Relaxed crystal structures

LiNiBO3 (C2/c), relaxed in r2SCAN+U:
{"group": "C2/c", "cell": {"a": 5.291, "b": 8.637, "c": 9.784, "beta": 91.8}, "sites": [["Li", "8f", 0.6686, 0.4992, 0.1009], ["Ni", "8f", 0.1583, 0.3303, 0.1257], ["B", "8f", 0.6732, 0.1704, 0.123], ["O", "8f", 0.418, 0.17, 0.0856], ["O", "8f", 0.7851, 0.3082, 0.1664], ["O", "8f", 0.3162, 0.5395, 0.1121]]}

LaNiB3O7 (Cmme), relaxed in r2SCANh:
{"group": "Cmme", "cell": {"a": 8.012, "b": 11.807, "c": 4.592}, "sites": [["La", "4e", 0.25, 0.25, 0], ["Ni", "4c", 0, 0, 0], ["B", "4b", 0.25, 0, 0.5], ["B", "8m", 0, 0.1349, 0.4595], ["O", "4g", 0, 0.25, 0.3262], ["O", "8m", 0, 0.1396, 0.7638], ["O", "16o", 0.1474, 0.0756, 0.3176]]}
